Relaxed structures from a DFT study of these cases:
- an O vacancy near the interface of amorphous SiO2 on amorphous InGaZnO4
- an O vacancy with 2 N in place of 2 O beside it near the interface of amorphous SiO2 on amorphous InGaZnO4

They can include metastable forms and reference structures, such as a clean host or a free molecule. Learned potentials proposed many of the starting structures, and made any amorphous part.

A periodic cell (Ga20In20N2O147Si35Zn20, charge +1, net moment 1 μB), relaxed in r2SCAN:
244
Lattice="11 0 0 0 11 0 0 0 26.3236" pbc="T T T"
O 6.852 4.557 -0.001
Si 9.307 10.093 0.118
O 4.725 10.3 0.103
O 7.613 9.992 0.198
O 9.769 0.56 0.454
O 6.716 1.916 0.464
O 1.54 7.499 0.533
Zn 8.837 2.149 0.628
O 4.623 3.775 0.609
Zn 0.462 5.801 0.563
Ga 6.264 0.176 0.737
O 2.135 2.528 0.732
O 2.07 10.437 0.832
In 5.396 5.82 0.944
O 9.562 6.04 1.007
O 6.652 7.477 1.168
O 9.993 9.055 1.19
In 8.641 7.573 1.927
Ga 0.894 8.76 1.9
Zn 3.003 3.903 1.974
In 1.882 1.038 2.192
O 9.056 3.295 2.155
O 1.085 4.785 2.197
O 6.025 10.834 2.504
O 4.29 5.463 2.701
Zn 4.578 9.435 2.66
Ga 10.69 3.682 2.849
O 2.668 8.499 2.842
O 10.931 7.533 3.115
O 5.978 2.925 3.173
O 0.69 10.281 3.179
O 0.465 2.088 3.335
O 3.151 2.543 3.414
Zn 7.839 2.609 3.444
O 3.486 10.966 3.351
Zn 3.649 7.046 3.742
O 8.142 8.592 3.671
Ga 5.557 4.59 3.805
Zn 7.433 10.362 3.807
O 7.013 5.725 3.909
Zn 0.818 5.97 3.873
In 5.015 1.274 4.006
O 8.534 0.936 4.16
O 5.098 8.307 4.233
Ga 2.227 9.879 4.159
O 10.32 4.65 4.448
In 10.607 0.665 4.614
Zn 6.82 7.503 4.826
In 9.947 8.257 4.81
O 2.393 6.239 4.975
Ga 2.48 2.225 5.12
O 6.224 10.981 5.265
O 1.673 0.576 5.431
In 8.389 5.032 5.385
O 4.773 4.672 5.467
O 7.299 3.251 5.555
O 2.6 9.092 5.738
O 10.098 10.017 5.792
O 4.154 1.865 5.914
O 8.603 7.031 5.911
Zn 5.049 9.454 5.893
O 1.759 3.654 6.025
Zn 10.835 3.742 6.223
O 0.203 7.193 6.181
In 7.931 1.29 6.272
O 10.112 1.939 6.251
Ga 3.09 4.951 6.253
Ga 1.954 7.567 6.523
Ga 5.627 3.59 6.762
O 6.186 8.039 6.84
O 9.478 4.841 7.295
In 2.028 10.572 7.299
O 3.149 6.439 7.427
O 6.147 1.92 7.527
Ga 9.977 6.722 7.513
O 4.247 10.223 7.523
Ga 4.524 1.056 7.675
O 6.564 4.972 7.69
Zn 9.888 10.016 7.712
O 3.895 3.947 7.765
Zn 5.276 6.549 7.84
O 7.881 10.693 7.791
Ga 7.438 8.831 7.934
Zn 10.496 1.8 8.26
O 8.588 2.256 8.346
O 9.182 8.248 8.313
O 1.706 8.671 8.255
O 0.312 0.051 8.445
O 2.802 1.315 8.434
Ga 7.963 4.034 8.578
Ga 2.559 3.129 8.704
O 0.709 3.33 8.809
O 0.356 6.248 8.799
Ga 7.063 1.212 9.151
In 2.286 6.98 9.443
O 4.489 7.577 9.368
O 5.184 0.687 9.609
Ga 10.8 4.728 9.647
In 4.793 9.624 9.613
O 6.807 8.862 9.68
O 6.809 3.102 9.885
O 8.946 4.919 9.903
Zn 0.994 9.606 9.962
O 3.366 3.146 10.457
O 7.784 0.49 10.716
Zn 5.227 3.788 10.744
O 2.974 10.058 10.722
In 3.193 1.095 10.919
O 3.346 5.832 10.868
In 8.423 9.43 10.862
O 10.373 10.152 10.857
O 6.172 5.594 11.093
Ga 4.872 6.849 11.055
O 1.407 8.014 11.166
O 9.897 2.352 11.331
O 0.484 4.96 11.351
Ga 8.004 5.622 11.385
In 7.868 2.389 11.6
Zn 2.396 4.393 11.704
Ga 10.669 0.744 11.77
O 8.923 7.168 11.762
O 1.356 1.418 11.927
O 4.774 8.352 12.133
In 0.1 6.897 12.344
O 5.869 2.556 12.382
Zn 10.381 3.819 12.581
O 8.163 4.251 12.623
In 2.719 8.882 12.752
O 7.586 9.371 12.767
O 3.691 1.181 13.008
O 9.956 0.013 13.398
O 5.99 0.093 13.514
Si 5.187 1.514 13.509
Ga 5.775 9.177 13.535
N 2.415 4.111 13.586
O 2.026 6.903 13.579
Zn 7.962 0.066 13.695
O 10.347 5.487 13.74
Zn 8.522 7.903 13.651
O 10.396 8.365 13.728
O 1.395 10.11 13.784
In 1.935 2.038 13.947
O 10.85 2.653 14.108
O 8.232 1.957 14.152
Si 10.861 9.854 14.165
In 6.828 3.667 14.303
Si 2.506 5.57 14.32
O 4.099 9.227 14.508
O 6.751 8.061 14.721
O 6.233 5.488 14.802
O 5.346 2.353 14.856
Si 9.553 2.441 15.017
Si 9.764 5.389 15.224
O 8.61 6.527 15.438
O 8.993 3.946 15.476
Si 6.943 6.686 15.56
N 3.385 5.741 15.694
O 10.375 10.004 15.72
O 2.126 1.825 15.926
Si 4.124 9.621 16.101
O 0.022 5.503 16.214
O 9.831 1.521 16.298
O 5.412 10.591 16.268
O 7.932 10.787 16.501
O 2.797 10.364 16.627
Si 9.54 10.97 16.705
O 4.401 8.342 17.038
Si 2.485 0.887 17.149
O 6.563 6.83 17.112
O 4.45 3.754 17.157
Si 6.529 0.174 17.26
Si 3.518 5.061 17.25
O 6.332 1.776 17.444
Si 0.518 5.396 17.747
O 2.012 4.773 17.818
Si 5.263 7.331 17.95
O 3.792 1.373 18.004
Si 4.962 2.476 18.002
O 1.279 0.875 18.229
O 9.954 10.687 18.227
O 4.279 6.086 18.258
O 0.522 6.92 18.299
O 10.468 4.485 18.563
O 6.473 10.502 18.73
Si 10.949 0.65 19.088
O 10.079 1.992 19.337
O 5.843 8.021 19.302
O 5.327 2.992 19.497
O 2.555 8.079 19.576
Si 1.117 7.348 19.732
Si 10.294 3.501 19.837
Si 5.884 9.549 19.891
O 4.339 9.875 20.273
O 3.113 4 20.479
O 0.138 8.37 20.511
O 0.324 10.996 20.503
O 1.312 6.002 20.591
O 0.634 3.491 20.727
Si 4.685 3.785 20.735
O 9.05 4.021 20.748
Si 3.322 8.76 20.839
O 5.317 5.269 20.923
Si 1.755 4.555 21.128
O 6.705 9.74 21.261
Si 0.621 9.674 21.364
O 4.053 7.579 21.688
O 2.194 9.502 21.727
O 4.894 2.946 22.098
Si 5.028 6.354 22.087
Si 8.774 3.921 22.337
O 6.476 6.943 22.448
O 7.481 3.01 22.613
O 1.901 4.712 22.722
O 10.839 9.775 22.752
Si 6.745 10.328 22.789
O 6.053 0.785 22.905
O 8.902 8.008 22.871
O 10.126 3.381 23.035
Si 6.058 2.381 23.059
O 8.521 5.379 23.06
O 8.33 10.575 23.087
Si 7.848 6.859 23.254
O 4.367 5.546 23.357
Si 9.431 9.45 23.426
Si 2.913 5.054 23.919
O 6.088 9.331 23.855
O 5.717 2.825 24.582
Si 10.554 3.418 24.6
O 0.726 2.333 24.83
O 2.961 3.691 24.809
O 2.359 6.341 24.753
O 7.575 6.912 24.862
O 9.675 9.421 25.015
O 2.818 9.09 25.093
O 2.979 0.92 25.152
O 10.897 4.912 25.184
Si 2.232 2.368 25.441
O 9.12 3.161 25.356
In 8.698 5.254 25.668
Si 2.745 7.58 25.727
In 6.195 8.449 25.662
Si 3.13 10.474 25.919
Si 5.923 3.215 26.135
O 4.299 7.297 26.213

A periodic cell (Ga20In20N2O147Si35Zn20, charge +1, net moment 1 μB), relaxed in r2SCAN:
244
Lattice="11 0 0 0 11 0 0 0 26.3236" pbc="T T T"
Si 9.333 10.093 0.112
O 4.762 10.291 0.089
O 7.641 9.984 0.199
O 6.751 1.905 0.448
O 9.793 0.56 0.451
O 1.573 7.484 0.521
Zn 8.861 2.152 0.634
O 4.663 3.752 0.601
Zn 0.474 5.795 0.58
Ga 6.296 0.169 0.739
O 2.17 2.514 0.744
O 2.1 10.43 0.819
In 5.433 5.807 0.925
O 9.57 6.028 1.004
O 6.682 7.47 1.155
O 10.03 9.047 1.169
In 8.669 7.583 1.917
Ga 0.93 8.752 1.889
Zn 3.022 3.904 1.97
In 1.885 1.02 2.198
O 9.078 3.242 2.205
O 1.094 4.76 2.199
O 6.053 10.832 2.505
O 4.321 5.447 2.679
Zn 4.607 9.431 2.666
O 2.707 8.494 2.831
Ga 10.721 3.643 2.87
O 10.963 7.511 3.09
O 6.03 2.901 3.18
O 0.728 10.283 3.154
O 3.504 10.976 3.331
O 0.5 2.063 3.384
O 3.178 2.585 3.448
Zn 7.878 2.523 3.498
Zn 3.682 7.036 3.724
O 8.192 8.612 3.667
Ga 5.581 4.57 3.785
O 7.045 5.687 3.884
Zn 0.815 5.948 3.896
Zn 7.414 10.347 3.859
In 5.027 1.273 3.994
Ga 2.249 9.873 4.15
O 5.145 8.281 4.216
O 8.571 0.869 4.261
O 10.392 4.565 4.497
In 10.648 0.648 4.688
Zn 6.86 7.477 4.814
In 9.986 8.232 4.8
O 2.432 6.192 4.939
Ga 2.542 2.26 5.152
In 8.437 4.99 5.337
O 6.172 10.981 5.274
O 1.763 0.609 5.42
O 4.809 4.681 5.462
O 7.307 3.213 5.596
O 2.679 9.063 5.708
O 8.611 7.005 5.838
O 10.592 9.882 5.804
O 4.252 1.978 5.929
Zn 5.041 9.422 5.903
O 0.23 7.046 6.113
Ga 3.158 5.003 6.249
O 1.861 3.612 6.26
Zn 10.86 3.674 6.338
In 7.909 1.27 6.386
O 10.098 1.881 6.351
Ga 1.939 7.571 6.503
Ga 5.657 3.555 6.725
O 6.21 8.03 6.837
O 9.453 4.807 7.246
In 1.997 10.54 7.258
O 3.198 6.472 7.398
Ga 10.018 6.64 7.494
O 4.248 10.25 7.526
O 8.124 10.516 7.516
O 6.146 1.917 7.64
Ga 4.508 1.076 7.661
O 6.522 4.955 7.727
Zn 10.001 9.873 7.665
Zn 5.293 6.61 7.843
O 3.987 3.992 7.902
Ga 7.508 8.803 7.904
O 1.631 8.637 8.171
O 2.744 1.336 8.285
O 9.221 8.129 8.279
Zn 10.348 1.697 8.383
O 0.324 0.022 8.469
O 8.469 2.268 8.49
Ga 2.4 3.135 8.458
Ga 7.94 4.085 8.63
O 0.557 3.278 8.728
O 0.461 6.156 8.725
O 4.426 7.696 9.331
In 2.301 7.019 9.412
Ga 6.855 1.535 9.477
Ga 10.802 4.707 9.636
O 6.804 9.06 9.618
In 4.761 9.724 9.615
O 5.032 0.806 9.665
O 8.984 5.084 9.778
Zn 4.894 4.226 9.905
Zn 0.891 9.685 9.968
O 6.628 3.328 10.057
O 3.133 3.192 10.266
O 2.854 10.123 10.618
O 3.523 5.748 10.741
O 6.299 5.919 10.74
In 3.029 1.18 10.768
O 10.215 10.307 10.772
In 8.277 9.653 10.948
O 7.52 0.71 10.998
Ga 4.911 6.991 11.003
O 1.414 8.059 11.118
Ga 8.049 5.822 11.246
O 9.603 2.476 11.306
O 0.519 4.996 11.316
Zn 2.389 4.379 11.608
Ga 10.434 0.912 11.711
O 8.992 7.355 11.667
O 1.182 1.474 11.799
In 7.57 2.722 12.044
O 4.727 8.508 12.034
In 0.082 6.958 12.278
Zn 10.254 3.908 12.524
O 8.315 4.594 12.54
In 2.689 9.073 12.667
O 3.536 0.98 12.822
O 5.592 2.723 12.874
O 7.563 9.417 12.903
O 9.871 0.038 13.335
N 2.282 4.067 13.514
O 2.052 6.928 13.518
Ga 5.743 9.137 13.53
O 5.883 0.075 13.571
Si 4.926 1.376 13.567
Zn 8.536 7.873 13.587
Zn 7.869 0.181 13.744
O 10.437 8.417 13.69
O 10.583 5.53 13.754
O 1.347 10.28 13.751
In 1.727 1.756 13.873
O 10.748 2.621 13.979
O 8.133 2.043 14.124
Si 10.803 9.929 14.108
Si 2.39 5.585 14.282
O 6.547 7.618 14.345
O 4.045 9.213 14.472
In 5.01 3.867 14.836
O 4.522 1.922 15.029
Si 9.457 2.525 14.957
O 6.564 5.034 15.093
Si 9.85 5.44 15.182
O 8.659 6.585 15.298
O 9.198 4.019 15.539
N 3.513 5.453 15.477
Si 6.979 6.512 15.452
O 10.371 10.057 15.678
O 1.868 1.83 15.891
Si 4.058 9.606 16.066
O 9.747 1.56 16.225
O 0.096 5.689 16.196
O 5.418 10.451 16.289
O 7.904 10.768 16.423
O 2.759 10.417 16.54
Si 9.508 0.02 16.642
O 6.567 6.992 16.939
O 4.246 8.304 16.995
Si 2.381 0.915 17.086
O 4.502 3.735 17.104
Si 3.535 5.069 17.147
Si 6.524 0.124 17.226
O 6.259 1.722 17.374
O 2.048 4.827 17.734
Si 0.542 5.453 17.723
Si 5.267 7.371 17.831
O 3.682 1.427 17.948
Si 4.929 2.424 17.994
O 4.359 6.06 18.119
O 1.239 0.829 18.228
O 9.88 10.727 18.177
O 0.553 6.944 18.344
O 10.522 4.501 18.528
O 6.523 10.521 18.725
Si 10.889 0.647 19.062
O 5.839 8.038 19.199
O 10.061 2.016 19.311
O 5.307 2.973 19.465
O 2.595 8.063 19.596
Si 10.31 3.52 19.803
Si 1.157 7.341 19.773
Si 5.913 9.54 19.853
O 4.374 9.888 20.239
O 3.115 3.958 20.465
O 0.241 10.979 20.481
O 1.36 5.987 20.616
O 0.179 8.354 20.556
O 0.642 3.48 20.704
Si 4.691 3.782 20.714
O 9.086 4.057 20.735
Si 3.355 8.791 20.834
O 5.286 5.285 20.874
Si 1.769 4.524 21.132
O 6.728 9.693 21.232
Si 0.634 9.695 21.36
O 4.096 7.623 21.7
O 2.224 9.574 21.685
O 4.943 2.955 22.073
Si 5.041 6.36 22.064
Si 8.815 3.926 22.326
O 6.508 6.91 22.413
O 7.525 3.005 22.591
O 1.924 4.658 22.726
O 6.089 0.775 22.846
O 10.882 9.778 22.767
Si 6.779 10.312 22.751
O 8.929 8.005 22.856
Si 6.101 2.369 23.031
O 10.161 3.382 23.032
O 8.364 10.569 23.037
O 8.556 5.377 23.063
Si 7.872 6.858 23.238
O 4.381 5.54 23.324
Si 9.459 9.449 23.411
O 6.132 9.325 23.833
Si 2.936 5.043 23.912
O 5.755 2.797 24.558
Si 10.589 3.421 24.601
O 2.384 6.343 24.723
O 0.764 2.338 24.835
O 2.998 3.695 24.824
O 7.59 6.915 24.844
O 9.681 9.428 25.001
O 2.853 9.083 25.083
O 3.015 0.919 25.15
O 10.928 4.917 25.18
Si 2.268 2.365 25.449
O 9.158 3.16 25.361
In 8.725 5.26 25.645
Si 2.774 7.57 25.712
In 6.218 8.452 25.652
Si 3.163 10.468 25.912
Si 5.956 3.199 26.112
O 4.329 7.28 26.191
O 6.88 4.548 26.284

A periodic cell (Ga20In20N2O147Si35Zn20, charge +1, net moment 1 μB), relaxed in r2SCAN:
244
Lattice="11 0 0 0 11 0 0 0 26.3236" pbc="T T T"
Si 9.297 10.08 0.117
O 4.736 10.272 0.136
O 7.604 9.966 0.2
O 6.74 1.9 0.4
O 9.749 0.543 0.473
O 1.564 7.478 0.508
O 4.667 3.726 0.631
Zn 0.469 5.795 0.596
Ga 6.283 0.173 0.739
Zn 8.831 2.138 0.68
O 2.174 2.506 0.779
O 2.061 10.42 0.821
In 5.421 5.78 0.889
O 9.558 6.004 1.028
O 6.674 7.436 1.143
O 10.01 9.026 1.153
In 8.657 7.563 1.932
Ga 0.931 8.758 1.875
Zn 3.033 3.899 1.996
In 1.899 1.018 2.217
O 9.062 3.25 2.221
O 1.105 4.762 2.203
O 6.083 10.852 2.509
Zn 4.631 9.437 2.624
O 4.342 5.444 2.668
O 2.711 8.491 2.802
Ga 10.714 3.656 2.862
O 10.973 7.52 3.084
O 6.051 2.905 3.178
O 0.739 10.278 3.166
O 3.529 10.966 3.308
O 0.495 2.073 3.366
O 3.207 2.555 3.441
Zn 7.898 2.546 3.553
Zn 3.711 7.041 3.689
O 8.203 8.606 3.678
Ga 5.614 4.579 3.774
O 7.075 5.709 3.888
Zn 0.843 5.958 3.885
Zn 7.438 10.351 3.861
In 5.049 1.273 3.994
Ga 2.283 9.857 4.124
O 5.16 8.296 4.172
O 8.598 0.865 4.276
O 10.362 4.622 4.457
In 10.683 0.647 4.677
Zn 6.863 7.488 4.803
In 10.011 8.236 4.801
O 2.461 6.232 4.919
Ga 2.572 2.263 5.152
O 6.194 10.974 5.276
O 1.795 0.608 5.418
O 4.844 4.694 5.444
In 8.428 5.02 5.382
O 7.354 3.211 5.576
O 2.739 9.086 5.691
O 10.562 9.899 5.812
O 4.275 1.948 5.942
O 8.649 7.029 5.887
Zn 5.048 9.421 5.875
O 1.829 3.667 6.076
O 0.274 7.074 6.12
Zn 10.892 3.709 6.22
Ga 3.16 4.987 6.221
O 10.175 1.908 6.322
In 7.972 1.279 6.381
Ga 1.998 7.583 6.462
Ga 5.657 3.565 6.738
O 6.224 8.012 6.787
O 9.538 4.809 7.258
In 2.079 10.574 7.251
O 3.226 6.484 7.369
Ga 10.072 6.667 7.499
O 4.29 10.242 7.535
O 6.205 1.943 7.639
O 8.117 10.535 7.569
Ga 4.592 1.062 7.683
O 6.624 4.95 7.664
Zn 10.025 9.935 7.684
O 3.957 4.012 7.766
Zn 5.335 6.53 7.794
Ga 7.548 8.769 7.831
O 1.721 8.66 8.152
Zn 10.503 1.782 8.335
O 9.271 8.162 8.288
O 0.401 0.06 8.445
O 2.859 1.363 8.403
O 8.583 2.243 8.412
Ga 2.594 3.183 8.649
Ga 8.026 4.058 8.577
O 0.744 3.313 8.835
O 0.479 6.208 8.773
O 4.566 7.58 9.325
Ga 7.012 1.454 9.42
In 2.382 7.014 9.371
Ga 10.864 4.727 9.641
O 6.859 8.932 9.566
In 4.845 9.641 9.599
O 5.191 0.731 9.661
O 9.027 5.054 9.788
Zn 1.009 9.658 9.877
O 6.891 3.257 10.038
O 3.362 3.204 10.435
O 2.973 10.07 10.61
O 10.319 10.159 10.717
In 3.166 1.118 10.773
Zn 5.22 3.858 10.791
In 8.371 9.537 10.816
O 7.726 0.616 10.919
O 3.417 5.87 10.857
Ga 4.944 6.889 11.025
O 1.435 8.074 11.038
O 6.259 5.662 11.143
O 9.799 2.368 11.185
Ga 8.106 5.678 11.311
O 0.534 5.004 11.378
Ga 10.557 0.767 11.613
Zn 2.472 4.455 11.706
O 8.997 7.253 11.674
O 1.287 1.373 11.762
In 7.825 2.617 11.97
O 4.774 8.446 12.015
In 0.083 7.002 12.162
O 5.718 2.622 12.395
Zn 10.464 3.742 12.441
O 8.619 4.49 12.582
In 2.703 8.932 12.645
O 7.556 9.36 12.733
O 3.634 1.073 12.844
O 9.935 10.959 13.249
Si 5.097 1.493 13.432
O 1.958 6.911 13.393
O 5.964 0.119 13.5
Zn 7.941 0.107 13.534
Ga 5.751 9.198 13.461
N 2.457 4.081 13.621
Zn 8.495 7.885 13.577
O 10.402 8.322 13.678
O 1.361 10.15 13.748
In 1.825 1.771 13.806
O 8.226 1.948 14.024
O 10.832 2.571 13.951
Si 10.81 9.842 14.079
O 0.043 5.454 14.155
Si 1.781 5.557 14.263
O 4.049 9.28 14.396
O 6.617 7.881 14.517
O 6.057 5.263 14.641
In 4.397 4.13 14.691
O 4.894 2.188 14.854
Si 9.518 2.427 14.893
O 8.506 6.354 15.057
Si 9.807 5.366 15.283
Si 6.811 6.482 15.312
O 9.216 3.904 15.493
N 2.834 5.594 15.627
O 10.255 9.962 15.616
O 2.038 1.823 15.812
Si 4.062 9.638 15.995
O 9.818 1.474 16.16
O 5.352 10.576 16.236
O 10.654 5.843 16.542
O 2.739 10.372 16.549
O 7.854 10.833 16.484
Si 9.471 10.963 16.617
O 4.323 8.292 16.839
O 6.453 6.687 16.889
O 4.173 3.807 17.013
Si 2.389 0.894 17.051
Si 6.447 0.225 17.21
O 6.185 1.83 17.345
Si 3.181 5.12 17.256
Si 5.209 7.304 17.75
O 3.664 1.43 17.927
Si 4.823 2.533 17.891
O 1.761 4.849 17.975
Si 0.253 5.495 17.975
O 1.19 0.881 18.131
O 4.127 6.126 18.09
O 9.906 10.654 18.136
O 0.311 6.963 18.622
O 10.277 4.463 18.706
O 6.391 10.584 18.7
Si 10.893 0.595 19.022
O 5.816 8.035 19.072
O 10.012 1.916 19.346
O 5.205 3.153 19.331
O 2.473 7.991 19.742
Si 5.829 9.525 19.781
Si 10.2 3.401 19.916
Si 1.032 7.305 20.004
O 4.282 9.825 20.174
O 0.336 10.917 20.406
O 3.04 3.958 20.496
Si 4.634 3.837 20.67
O 0.571 3.398 20.763
O 8.964 3.878 20.849
O 5.202 5.346 20.85
O 1.231 5.929 20.801
O 0.117 8.331 20.828
Si 3.302 8.774 20.9
Si 1.689 4.447 21.211
O 6.627 9.648 21.181
Si 0.631 9.737 21.452
O 4.098 7.655 21.773
O 2.219 9.595 21.784
O 4.977 2.963 21.977
Si 5.02 6.365 22.096
Si 8.766 3.861 22.446
O 6.507 6.863 22.441
Si 6.687 10.275 22.703
O 5.99 0.739 22.778
O 7.487 2.962 22.793
O 1.895 4.526 22.8
O 8.929 8.014 22.845
O 10.815 9.958 22.805
Si 6.021 2.325 23.031
O 8.268 10.552 22.991
O 10.143 3.345 23.103
O 8.56 5.362 23.102
O 4.351 5.503 23.323
Si 7.885 6.854 23.25
Si 9.402 9.485 23.4
O 6.063 9.3 23.813
Si 2.912 5.02 23.94
O 5.581 2.699 24.55
Si 10.598 3.413 24.662
O 2.361 6.358 24.685
O 0.77 2.327 24.878
O 2.992 3.713 24.903
O 7.619 6.943 24.855
O 9.616 9.444 24.988
O 2.842 9.085 25.084
O 3.017 0.916 25.179
O 10.939 4.92 25.202
O 9.176 3.166 25.434
Si 2.273 2.361 25.49
In 6.208 8.442 25.644
In 8.713 5.255 25.665
Si 2.76 7.565 25.696
Si 3.143 10.459 25.931
Si 5.906 3.17 26.067
O 6.815 4.539 26.131
O 4.317 7.26 26.163

A periodic cell (Ga20In20N2O147Si35Zn20, charge +1, net moment 1 μB), relaxed in r2SCAN:
244
Lattice="11 0 0 0 11 0 0 0 26.3236" pbc="T T T"
Si 9.316 10.1 0.112
O 4.719 10.295 0.105
O 7.622 9.997 0.181
O 6.72 1.92 0.437
O 9.775 0.565 0.467
O 1.544 7.491 0.515
Zn 8.836 2.155 0.62
O 4.63 3.781 0.589
Zn 0.463 5.797 0.56
Ga 6.27 0.18 0.706
O 2.133 2.523 0.71
O 2.054 10.431 0.795
In 5.412 5.825 0.934
O 9.562 6.026 1.007
O 6.669 7.482 1.164
O 10 9.051 1.175
Zn 3.002 3.91 1.935
In 8.659 7.575 1.924
Ga 0.898 8.76 1.875
In 1.858 1.031 2.161
O 9.065 3.257 2.182
O 1.08 4.775 2.193
O 6.034 10.847 2.473
Zn 4.572 9.442 2.601
O 4.293 5.464 2.679
O 2.663 8.501 2.813
Ga 10.698 3.667 2.86
O 10.934 7.521 3.096
O 0.694 10.295 3.134
O 6.006 2.93 3.16
O 3.479 10.973 3.288
O 0.495 2.094 3.373
O 3.161 2.57 3.381
Zn 7.854 2.558 3.468
Zn 3.646 7.053 3.712
O 8.172 8.609 3.674
Ga 5.552 4.589 3.782
Zn 7.394 10.35 3.806
In 5 1.282 3.941
O 7.016 5.714 3.889
Zn 0.811 5.96 3.878
Ga 2.225 9.888 4.126
O 8.554 0.88 4.202
O 5.109 8.308 4.168
O 10.344 4.606 4.479
In 10.63 0.647 4.634
Zn 6.82 7.499 4.791
In 9.972 8.239 4.808
O 2.408 6.219 4.947
Ga 2.485 2.262 5.079
O 6.16 10.992 5.223
In 8.403 5.027 5.346
O 1.736 0.593 5.372
O 4.772 4.692 5.455
O 7.298 3.237 5.564
O 2.621 9.068 5.691
Zn 5.017 9.441 5.842
O 10.526 9.911 5.809
O 4.198 1.977 5.854
O 8.598 7.034 5.88
O 1.797 3.633 6.122
O 0.211 7.076 6.146
Ga 3.106 4.967 6.245
In 7.911 1.27 6.298
O 10.105 1.891 6.293
Zn 10.836 3.695 6.293
Ga 1.939 7.563 6.496
Ga 5.624 3.56 6.699
O 6.162 8.015 6.779
In 1.925 10.537 7.226
O 9.426 4.83 7.277
O 3.161 6.44 7.405
O 6.101 1.869 7.51
Ga 9.998 6.677 7.511
O 4.225 10.229 7.469
O 8.039 10.532 7.504
Ga 4.437 1.062 7.56
O 6.508 4.967 7.674
Zn 9.931 9.917 7.665
Zn 5.25 6.591 7.804
Ga 7.459 8.785 7.843
O 3.937 3.947 7.874
O 2.705 1.306 8.213
O 1.664 8.642 8.2
Zn 10.37 1.714 8.324
O 9.18 8.164 8.313
O 8.48 2.264 8.366
O 0.279 0.008 8.486
Ga 7.949 4.082 8.543
Ga 2.429 3.072 8.575
O 0.585 3.288 8.731
O 0.386 6.181 8.774
Ga 6.83 1.428 9.229
O 4.432 7.656 9.334
In 2.287 6.973 9.415
In 4.739 9.695 9.537
O 5.021 0.774 9.604
O 6.776 8.981 9.566
Ga 10.795 4.693 9.662
O 6.646 3.241 9.868
O 8.951 4.876 9.902
Zn 4.934 4.173 9.996
Zn 0.978 9.641 9.979
O 3.195 3.117 10.333
O 7.667 0.594 10.641
O 3.522 5.699 10.693
O 2.933 10.099 10.711
O 6.263 5.782 10.817
In 8.361 9.564 10.782
O 10.338 10.193 10.889
In 3.2 1.135 10.979
Ga 4.914 6.938 11.001
O 1.435 7.99 11.126
O 0.509 4.95 11.343
Ga 8.009 5.671 11.347
O 9.826 2.357 11.367
In 7.782 2.5 11.584
Zn 2.427 4.378 11.661
O 8.972 7.182 11.725
Ga 10.647 0.776 11.828
O 1.337 1.445 11.963
O 4.749 8.37 12.132
In 0.1 6.901 12.328
O 5.921 2.483 12.511
Zn 10.361 3.829 12.589
O 8.111 4.327 12.619
O 7.567 9.417 12.691
In 2.715 8.909 12.754
O 3.693 1.143 13.05
O 9.937 0.015 13.439
N 2.453 4.127 13.545
O 2.053 6.904 13.529
Ga 5.772 9.167 13.538
O 5.985 0.049 13.631
Si 5.186 1.473 13.59
Zn 8.521 7.94 13.555
Zn 7.949 0.094 13.713
O 10.365 5.486 13.732
O 10.397 8.361 13.728
O 1.381 10.109 13.779
In 1.944 2.075 13.968
O 10.849 2.654 14.107
O 8.229 1.984 14.193
Si 10.853 9.848 14.181
In 6.768 3.632 14.313
Si 2.527 5.58 14.293
O 4.1 9.201 14.524
O 6.791 8.01 14.623
O 5.286 2.317 14.941
O 6.247 5.45 14.893
Si 9.561 2.456 15.039
Si 9.789 5.4 15.224
O 9.037 3.961 15.506
O 8.641 6.533 15.455
Si 6.986 6.685 15.554
N 3.391 5.753 15.675
O 10.391 9.989 15.742
O 2.107 1.871 15.949
Si 4.116 9.624 16.111
O 0.066 5.535 16.194
O 9.854 1.516 16.304
O 5.422 10.562 16.303
O 7.945 10.784 16.505
O 2.793 10.399 16.597
Si 9.554 10.969 16.713
O 4.458 3.758 17.141
O 6.588 6.944 17.087
O 4.351 8.352 17.068
Si 2.487 0.912 17.15
Si 3.543 5.074 17.234
Si 6.544 0.17 17.272
O 6.348 1.772 17.45
Si 0.543 5.422 17.732
O 2.04 4.808 17.817
Si 5.274 7.361 17.942
O 3.802 1.383 17.999
Si 4.976 2.484 17.985
O 1.293 0.88 18.242
O 4.333 6.081 18.237
O 9.964 10.694 18.239
O 0.534 6.941 18.296
O 10.493 4.502 18.541
O 6.502 10.511 18.749
Si 10.956 0.665 19.091
O 10.088 2.012 19.326
O 5.844 8.032 19.309
O 5.338 3.012 19.479
O 2.571 8.087 19.579
Si 1.127 7.366 19.729
Si 10.311 3.522 19.816
Si 5.898 9.558 19.899
O 4.353 9.889 20.282
O 0.327 0.023 20.514
O 3.127 4.03 20.464
O 0.151 8.395 20.503
O 1.312 6.022 20.594
O 0.648 3.506 20.71
Si 4.698 3.803 20.716
O 9.069 4.048 20.73
Si 3.335 8.772 20.841
O 5.337 5.283 20.916
Si 1.765 4.572 21.115
O 6.717 9.741 21.27
Si 0.632 9.695 21.36
O 4.06 7.589 21.694
O 2.205 9.519 21.724
O 4.902 2.956 22.076
Si 5.039 6.364 22.081
Si 8.786 3.935 22.316
O 6.483 6.959 22.45
O 7.491 3.025 22.585
O 1.911 4.714 22.711
O 10.852 9.786 22.751
Si 6.755 10.341 22.791
O 6.065 0.8 22.899
O 8.912 8.021 22.867
Si 6.068 2.396 23.036
O 10.13 3.388 23.022
O 8.532 5.39 23.049
O 8.34 10.588 23.091
Si 7.86 6.87 23.244
O 4.381 5.546 23.347
Si 9.443 9.463 23.422
Si 2.927 5.048 23.905
O 6.091 9.352 23.863
O 5.731 2.849 24.558
Si 10.56 3.419 24.586
O 2.375 6.329 24.748
O 0.731 2.33 24.808
O 2.972 3.681 24.79
O 7.59 6.919 24.855
O 9.693 9.435 25.009
O 2.987 0.914 25.13
O 2.829 9.079 25.073
O 10.905 4.912 25.174
O 9.129 3.161 25.349
Si 2.236 2.36 25.417
In 8.709 5.258 25.651
Si 2.755 7.573 25.715
In 6.209 8.447 25.654
Si 3.129 10.467 25.897
Si 5.93 3.224 26.113
O 4.309 7.3 26.209
O 6.865 4.561 26.315
